Relaxed surfaces of Zr2GaC (P63/mmc)

Miller indices refer to the conventional cell with roughly a = 3.3 Å, c = 14.3 Å. A slab's termination, or an adsorbate's site, needn't be the most stable one. Unless it was free, the lattice is the bulk crystal's, which may come from another functional.

A (10-10) slab with F added as an adsorbate (C12FGa12Zr24), relaxed in r2SCAN with the first 26 atoms held:
49
Lattice="6.6642 0 0 0 14.1503 0 0 0 24.6189" pbc="T T F"
Ga 1.666 3.538 7.241
Ga 4.998 3.538 7.241
Zr 0 1.282 7.373
Zr 3.332 1.282 7.373
Zr 0 5.793 7.373
Zr 3.332 5.793 7.373
C 1.666 7.121 8.139
C 4.998 7.121 8.139
C 1.666 14.104 8.139
C 4.998 14.104 8.139
Zr 0 8.331 9.16
Zr 3.332 8.331 9.16
Zr 0 12.895 9.16
Zr 3.332 12.895 9.16
Ga 0 3.538 9.414
Ga 3.332 3.538 9.414
Zr 1.666 1.266 10.104
Zr 4.998 1.266 10.104
Zr 1.666 5.809 10.104
Zr 4.998 5.809 10.104
Ga 1.666 10.613 10.148
Ga 4.998 10.613 10.148
C 0 0 11.059
C 3.332 0 11.059
C 0 7.075 11.059
C 3.332 7.075 11.059
Ga 4.998 3.551 11.947
Ga 1.666 3.538 11.959
Zr 4.998 8.323 12.003
Zr 1.666 8.353 12.011
Zr 1.666 12.877 12.009
Zr 4.998 12.917 12.05
Ga 3.398 10.628 12.512
Ga 6.598 10.628 12.512
Zr 3.342 1.256 12.956
Zr 6.655 1.256 12.956
Zr 0.004 5.83 12.961
Zr 3.328 5.83 12.961
C 1.666 0.085 13.869
C 4.998 0.048 14.02
C 1.666 7.035 13.997
C 4.998 7.043 13.989
Ga 1.666 10.591 14.447
Zr 3.333 8.376 14.715
Zr 6.663 8.376 14.715
Ga 4.998 10.673 14.751
Zr 0.094 12.931 14.854
Zr 3.238 12.931 14.854
F 1.666 13.044 16.372

A (10-10) slab with F added as an adsorbate (C12FGa12Zr24), relaxed in r2SCAN with the first 26 atoms held:
49
Lattice="6.6642 0 0 0 14.1503 0 0 0 24.6189" pbc="T T F"
Ga 1.666 3.538 7.241
Ga 4.998 3.538 7.241
Zr 0 1.282 7.373
Zr 3.332 1.282 7.373
Zr 0 5.793 7.373
Zr 3.332 5.793 7.373
C 1.666 7.121 8.139
C 4.998 7.121 8.139
C 1.666 14.104 8.139
C 4.998 14.104 8.139
Zr 0 8.331 9.16
Zr 3.332 8.331 9.16
Zr 0 12.895 9.16
Zr 3.332 12.895 9.16
Ga 0 3.538 9.414
Ga 3.332 3.538 9.414
Zr 1.666 1.266 10.104
Zr 4.998 1.266 10.104
Zr 1.666 5.809 10.104
Zr 4.998 5.809 10.104
Ga 1.666 10.613 10.148
Ga 4.998 10.613 10.148
C 0 0 11.059
C 3.332 0 11.059
C 0 7.075 11.059
C 3.332 7.075 11.059
Ga 1.699 3.531 11.951
Ga 4.966 3.531 11.951
Zr 1.668 8.331 12.016
Zr 4.996 8.331 12.015
Zr 1.666 12.886 12.012
Zr 4.999 12.886 12.012
Ga 0.001 10.6 12.484
Ga 3.331 10.601 12.581
Zr 0 5.818 12.944
Zr 3.332 1.24 12.966
Zr 0 1.25 12.957
Zr 3.332 5.818 12.964
C 1.666 0.037 13.991
C 4.998 0.037 13.991
C 1.674 7.029 13.958
C 4.991 7.028 13.957
Ga 1.627 10.593 14.627
Ga 5.038 10.594 14.624
Zr 3.332 8.34 14.745
Zr 3.332 12.833 14.713
Zr 0 12.877 14.735
Zr 6.663 8.24 14.946
F 6.651 7.823 16.843
